Relaxed crystal structures

Si7S4 (I-42m), relaxed in r2SCAN:
{"group": "I-42m", "cell": {"a": 5.347, "c": 17.856}, "sites": [["Si", "2a", 0, 0, 0], ["Si", "4d", 0, 0.5, 0.25], ["Si", "8i", 0.156, 0.156, 0.1806], ["S", "8i", 0.2376, 0.2376, 0.0658]]}

SiS2 (Pna21), relaxed in r2SCAN:
{"group": "Pna2_1", "cell": {"a": 5.886, "b": 7.79, "c": 5.796}, "sites": [["Si", "4a", 0.0684, 0.1247, 0.375], ["S", "4a", 0.0475, 0.1152, 0.0051], ["S", "4a", 0.0859, 0.6432, 0.99]]}
